Relaxed crystal structures

CdZn2O3 (Cc), relaxed in r2SCAN+rVV10:
{"group": "Cc", "cell": {"a": 5.739, "b": 10.055, "c": 5.687, "beta": 108.47}, "sites": [["Cd", "4a", 0, 0.0876, 0], ["Zn", "4a", 0.0005, 0.4176, 0.0071], ["Zn", "4a", 0.0016, 0.2559, 0.5084], ["O", "4a", 0.0987, 0.419, 0.372], ["O", "4a", 0.1408, 0.2673, 0.8746], ["O", "4a", 0.143, 0.0987, 0.4035]]}
